Relaxed structures from a DFT study of As substituting for Si at the (113) twin boundary in C54 TiSi2

They can include metastable forms and reference structures, such as a clean host or a free molecule. Learned potentials proposed many of the starting structures, and made any amorphous part.

A slab (96 Si and 48 Ti atoms), relaxed in r2SCAN with the first 20 atoms held:
144
Lattice="9.5151 0 0 3.6002 7.5218 0 0 0 40.75" pbc="T T F"
Si 5.832 3.123 18.405
Si 10.589 3.123 18.405
Si 4.633 6.003 18.535
Si 9.391 6.003 18.535
Ti 3.577 1.875 18.972
Ti 8.335 1.875 18.972
Si 1.158 0.936 19.682
Si 5.915 0.936 19.682
Ti 2.395 4.929 19.682
Ti 7.152 4.929 19.682
Si 4.847 6.037 20.796
Si 9.605 6.037 20.796
Si 2.337 2.722 20.983
Si 7.095 2.722 20.983
Si 7.171 7.128 21.169
Si 11.928 7.128 21.169
Ti 4.743 3.61 21.492
Ti 9.501 3.61 21.492
Ti 1.103 0.764 22.145
Ti 5.861 0.764 22.145
Si 5.822 4.983 6.508
Si 10.751 4.703 6.614
Si 4.678 1.371 6.804
Si 7.288 1.449 6.799
Si 9.55 6.774 6.765
Si 1.184 0.106 7.07
Ti 3.62 3.834 7.292
Ti 8.315 3.962 7.263
Ti 11.952 6.706 7.829
Ti 7.234 6.724 7.872
Si 1.281 2.572 8.003
Si 5.98 3.042 8.035
Si 4.819 5.646 8.63
Si 9.619 5.538 8.78
Si 3.445 1.631 8.862
Si 8.448 1.557 8.875
Ti 5.937 0.52 9.426
Si 2.378 4.471 9.419
Si 7.184 4.546 9.473
Ti 1.214 0.464 9.655
Ti 4.789 3.388 10.233
Ti 9.568 3.357 10.216
Si 11.962 6.815 10.39
Si 7.214 6.854 10.411
Si 7.176 2.209 10.963
Si 2.427 2.223 11.063
Si 4.768 5.734 11.187
Si 9.522 5.721 11.23
Si 4.774 1.104 11.72
Si 9.484 1.111 11.775
Ti 2.411 4.589 11.977
Ti 7.173 4.58 11.983
Ti 10.761 7.486 12.549
Ti 5.999 7.492 12.554
Si 4.81 3.425 12.77
Si 9.574 3.416 12.776
Si 3.64 6.339 13.349
Si 8.386 6.342 13.352
Si 2.36 2.321 13.55
Si 7.117 2.323 13.518
Si 5.938 5.225 14.098
Si 10.704 5.222 14.1
Ti 4.769 1.168 14.295
Ti 9.523 1.169 14.312
Ti 3.588 4.081 14.918
Ti 8.344 4.081 14.915
Si 2.418 0.011 15.1
Si 7.172 0.015 15.095
Si 5.992 2.911 15.717
Si 10.745 2.915 15.729
Si 3.562 6.449 15.864
Si 8.321 6.449 15.866
Si 3.541 1.813 16.435
Si 8.294 1.814 16.438
Ti 5.989 5.262 16.632
Ti 10.746 5.265 16.631
Ti 1.189 0.714 17.244
Ti 5.947 0.713 17.245
Si 3.606 4.073 17.487
Si 8.362 4.074 17.486
Si 7.143 7.069 18.027
Si 11.901 7.068 18.03
Si 2.36 4.873 22.314
Si 7.117 4.873 22.313
Si 3.531 1.902 22.946
Si 8.288 1.903 22.947
Si 4.798 5.929 23.193
Si 9.556 5.929 23.193
Si 5.938 3.076 23.69
Si 10.696 3.076 23.69
Ti 7.15 7.059 23.85
Ti 11.908 7.059 23.849
Ti 3.538 4.167 24.487
Ti 8.296 4.167 24.486
Si 1.136 0.722 24.681
Si 5.893 0.722 24.681
Si 5.937 5.321 25.294
Si 10.695 5.321 25.294
Si 3.591 1.814 25.456
Si 8.349 1.814 25.456
Si 3.604 6.433 26.024
Si 8.361 6.434 26.024
Ti 5.946 2.955 26.238
Ti 10.704 2.955 26.238
Ti 2.355 0.063 26.826
Ti 7.113 0.064 26.826
Si 3.539 4.113 27.023
Si 8.297 4.113 27.022
Si 4.711 1.211 27.62
Si 9.468 1.21 27.619
Si 5.958 5.232 27.77
Si 10.716 5.232 27.77
Si 2.411 2.305 28.387
Si 7.168 2.305 28.386
Ti 3.586 6.38 28.566
Ti 8.344 6.38 28.566
Ti 4.763 3.462 29.154
Ti 9.521 3.462 29.154
Si 5.949 7.505 29.39
Si 10.706 7.505 29.39
Si 2.346 4.603 29.872
Si 7.104 4.603 29.872
Si 4.795 1.081 30.144
Si 9.553 1.081 30.143
Si 4.759 5.742 30.721
Si 9.517 5.742 30.721
Ti 2.428 2.243 30.958
Ti 7.186 2.243 30.958
Ti 7.087 6.908 31.613
Ti 11.845 6.908 31.612
Si 4.839 3.434 31.694
Si 9.596 3.434 31.694
Si 2.544 4.46 32.238
Si 7.302 4.46 32.238
Si 1.031 0.501 32.329
Si 5.789 0.502 32.33
Si 3.879 1.883 33.249
Si 8.636 1.881 33.247
Ti 4.722 5.644 33.244
Ti 9.48 5.644 33.244
Ti 1.474 2.778 33.713
Ti 6.233 2.779 33.713
Si 7.05 5.504 34.252
Si 11.808 5.502 34.253

A slab (1 As, 95 Si and 48 Ti atoms), relaxed in r2SCAN with the first 20 atoms held:
144
Lattice="9.5151 0 0 3.6002 7.5218 0 0 0 40.75" pbc="T T F"
Si 5.832 3.123 18.405
Si 10.589 3.123 18.405
Si 4.633 6.003 18.535
Si 9.391 6.003 18.535
Ti 3.577 1.875 18.972
Ti 8.335 1.875 18.972
Si 1.158 0.936 19.682
Si 5.915 0.936 19.682
Ti 2.395 4.929 19.682
Ti 7.152 4.929 19.682
Si 4.847 6.037 20.796
Si 9.605 6.037 20.796
Si 2.337 2.722 20.983
Si 7.095 2.722 20.983
Si 7.171 7.128 21.169
Si 11.928 7.128 21.169
Ti 4.743 3.61 21.492
Ti 9.501 3.61 21.492
Ti 1.103 0.764 22.145
Ti 5.861 0.764 22.145
Si 3.623 1.437 6.5
Si 8.378 1.436 6.5
Si 5.986 4.774 6.722
Si 10.744 4.773 6.723
Si 1.207 0.368 7.071
Si 5.964 0.368 7.07
Ti 3.625 3.852 7.303
Ti 8.383 3.852 7.303
Si 5.994 2.652 7.944
Si 10.751 2.651 7.944
Ti 7.215 6.764 7.853
Ti 11.973 6.764 7.853
Si 4.797 5.71 8.592
Si 9.555 5.711 8.592
Si 3.582 1.588 8.893
Si 8.339 1.588 8.893
Si 2.404 4.486 9.41
Si 7.161 4.486 9.41
Ti 1.212 0.486 9.661
Ti 5.969 0.486 9.661
Ti 4.811 3.352 10.214
Ti 9.569 3.352 10.214
Si 7.216 6.82 10.403
Si 11.973 6.82 10.403
Si 2.437 2.229 11.026
Si 7.195 2.229 11.026
Si 4.76 5.723 11.156
Si 9.517 5.723 11.156
Si 4.736 1.111 11.779
Si 9.493 1.111 11.779
Ti 2.406 4.582 11.959
Ti 7.163 4.582 11.959
Ti 5.987 7.486 12.543
Ti 10.745 7.486 12.543
Si 4.802 3.428 12.766
Si 9.56 3.428 12.765
Si 3.64 6.334 13.337
Si 8.398 6.334 13.337
Si 2.361 2.324 13.533
Si 7.118 2.324 13.533
Si 5.945 5.222 14.09
Si 10.703 5.222 14.09
Ti 4.767 1.169 14.316
Ti 9.524 1.169 14.316
Ti 3.588 4.081 14.92
Ti 8.345 4.081 14.92
Si 2.417 0.013 15.095
Si 7.175 0.013 15.095
Si 5.989 2.917 15.717
Si 10.746 2.917 15.717
Si 3.559 6.45 15.858
Si 8.316 6.45 15.858
Si 3.534 1.815 16.439
Si 8.292 1.815 16.439
Ti 5.987 5.264 16.627
Ti 10.744 5.264 16.627
Ti 1.187 0.714 17.243
Ti 5.945 0.714 17.243
Si 3.604 4.074 17.487
Si 8.362 4.074 17.487
Si 7.143 7.067 18.029
Si 11.901 7.067 18.028
Si 2.36 4.873 22.314
Si 7.117 4.873 22.313
Si 3.53 1.903 22.947
Si 8.288 1.903 22.946
Si 4.798 5.928 23.193
Si 9.554 5.929 23.192
Si 5.938 3.077 23.691
Si 10.696 3.075 23.69
Ti 7.149 7.059 23.849
Ti 11.907 7.059 23.85
Ti 3.537 4.166 24.489
Ti 8.294 4.167 24.486
Si 1.135 0.721 24.683
Si 5.892 0.722 24.681
Si 5.936 5.322 25.296
Si 10.693 5.321 25.292
Si 3.588 1.813 25.455
Si 8.346 1.816 25.454
Si 3.602 6.433 26.024
Si 8.36 6.433 26.024
Ti 5.944 2.954 26.241
Ti 10.703 2.955 26.24
Ti 2.353 0.064 26.831
Ti 7.111 0.066 26.824
Si 3.541 4.111 27.029
Si 8.292 4.114 27.021
Si 4.707 1.21 27.618
Si 9.463 1.213 27.614
Si 5.957 5.231 27.776
Si 10.715 5.234 27.764
Si 2.408 2.306 28.393
Si 7.167 2.307 28.39
Ti 3.586 6.385 28.563
Ti 8.343 6.378 28.564
Ti 9.519 3.469 29.148
Ti 4.76 3.462 29.17
Si 5.953 7.5 29.402
Si 10.7 7.504 29.387
Si 2.336 4.609 29.867
Si 7.1 4.6 29.875
Si 4.795 1.07 30.125
Si 9.551 1.091 30.13
Si 4.768 5.747 30.714
Si 9.525 5.722 30.713
Ti 2.425 2.242 30.97
Ti 7.167 2.245 30.968
Ti 7.105 6.93 31.64
Ti 11.875 6.893 31.58
Si 4.8 3.444 31.723
Si 9.583 3.428 31.689
Si 2.537 4.474 32.233
Si 7.303 4.464 32.244
Si 5.876 0.431 32.257
Si 1.003 0.499 32.313
Ti 4.714 5.65 33.239
Ti 9.486 5.624 33.248
As 3.86 1.718 33.307
Si 8.617 1.883 33.255
Ti 1.464 2.783 33.688
Ti 6.208 2.786 33.699
Si 7.041 5.47 34.27
Si 11.81 5.494 34.258

A slab (96 Si and 48 Ti atoms), relaxed in r2SCAN with the first 20 atoms held:
144
Lattice="9.5151 0 0 3.6002 7.5218 0 0 0 40.75" pbc="T T F"
Si 5.832 3.123 18.405
Si 10.589 3.123 18.405
Si 4.633 6.003 18.535
Si 9.391 6.003 18.535
Ti 3.577 1.875 18.972
Ti 8.335 1.875 18.972
Si 1.158 0.936 19.682
Si 5.915 0.936 19.682
Ti 2.395 4.929 19.682
Ti 7.152 4.929 19.682
Si 4.847 6.037 20.796
Si 9.605 6.037 20.796
Si 2.337 2.722 20.983
Si 7.095 2.722 20.983
Si 7.171 7.128 21.169
Si 11.928 7.128 21.169
Ti 4.743 3.61 21.492
Ti 9.501 3.61 21.492
Ti 1.103 0.764 22.145
Ti 5.861 0.764 22.145
Si 3.621 1.437 6.5
Si 8.379 1.437 6.5
Si 5.986 4.773 6.723
Si 10.744 4.773 6.723
Si 1.206 0.367 7.07
Si 5.964 0.367 7.07
Ti 3.625 3.852 7.303
Ti 8.383 3.852 7.304
Si 5.994 2.651 7.944
Si 10.751 2.651 7.944
Ti 7.215 6.765 7.853
Ti 11.973 6.765 7.853
Si 4.797 5.711 8.592
Si 9.554 5.711 8.592
Si 3.582 1.588 8.893
Si 8.339 1.588 8.893
Si 2.404 4.486 9.41
Si 7.161 4.486 9.41
Ti 1.212 0.486 9.661
Ti 5.969 0.486 9.661
Ti 4.811 3.352 10.213
Ti 9.568 3.352 10.213
Si 7.215 6.82 10.403
Si 11.973 6.82 10.403
Si 2.437 2.229 11.026
Si 7.194 2.229 11.026
Si 4.76 5.723 11.156
Si 9.517 5.723 11.156
Si 4.735 1.111 11.779
Si 9.493 1.111 11.779
Ti 2.406 4.582 11.959
Ti 7.163 4.582 11.959
Ti 5.987 7.486 12.543
Ti 10.745 7.486 12.543
Si 4.802 3.428 12.765
Si 9.56 3.428 12.765
Si 3.64 6.334 13.337
Si 8.398 6.334 13.337
Si 2.36 2.324 13.533
Si 7.118 2.324 13.533
Si 5.945 5.223 14.09
Si 10.702 5.223 14.09
Ti 4.767 1.169 14.315
Ti 9.524 1.169 14.315
Ti 3.587 4.081 14.92
Ti 8.345 4.081 14.92
Si 2.417 0.013 15.095
Si 7.175 0.014 15.095
Si 5.988 2.917 15.717
Si 10.746 2.917 15.717
Si 3.558 6.45 15.858
Si 8.316 6.45 15.858
Si 3.534 1.815 16.439
Si 8.292 1.816 16.439
Ti 5.986 5.264 16.627
Ti 10.744 5.264 16.627
Ti 1.187 0.714 17.243
Ti 5.944 0.714 17.243
Si 3.604 4.074 17.487
Si 8.362 4.074 17.487
Si 7.143 7.067 18.028
Si 11.901 7.067 18.028
Si 2.359 4.873 22.314
Si 7.117 4.873 22.314
Si 3.531 1.902 22.947
Si 8.288 1.902 22.947
Si 4.798 5.929 23.193
Si 9.555 5.929 23.193
Si 5.939 3.076 23.69
Si 10.697 3.076 23.69
Ti 7.15 7.059 23.85
Ti 11.908 7.059 23.85
Ti 3.538 4.166 24.487
Ti 8.296 4.166 24.487
Si 1.135 0.722 24.682
Si 5.893 0.722 24.682
Si 5.937 5.321 25.295
Si 10.695 5.321 25.294
Si 3.591 1.813 25.456
Si 8.348 1.814 25.456
Si 3.604 6.433 26.025
Si 8.362 6.432 26.025
Ti 5.946 2.954 26.239
Ti 10.704 2.954 26.239
Ti 2.356 0.062 26.827
Ti 7.113 0.063 26.826
Si 3.539 4.113 27.023
Si 8.296 4.113 27.023
Si 4.711 1.21 27.62
Si 9.469 1.21 27.62
Si 5.959 5.231 27.771
Si 10.716 5.231 27.771
Si 2.412 2.304 28.387
Si 7.169 2.304 28.387
Ti 3.587 6.38 28.567
Ti 8.344 6.379 28.567
Ti 4.763 3.462 29.155
Ti 9.521 3.461 29.155
Si 5.949 7.504 29.391
Si 10.707 7.504 29.39
Si 2.346 4.602 29.872
Si 7.104 4.602 29.873
Si 4.796 1.08 30.144
Si 9.554 1.081 30.144
Si 4.761 5.741 30.721
Si 9.518 5.741 30.721
Ti 2.429 2.242 30.958
Ti 7.186 2.242 30.958
Ti 7.089 6.907 31.613
Ti 11.846 6.907 31.612
Si 4.839 3.434 31.695
Si 9.596 3.433 31.695
Si 2.544 4.458 32.238
Si 7.303 4.457 32.24
Si 1.031 0.502 32.331
Si 5.791 0.501 32.33
Si 3.877 1.881 33.245
Si 8.634 1.882 33.248
Ti 4.721 5.644 33.244
Ti 9.48 5.644 33.244
Ti 1.474 2.777 33.713
Ti 6.229 2.778 33.714
Si 7.05 5.509 34.25
Si 11.807 5.498 34.254
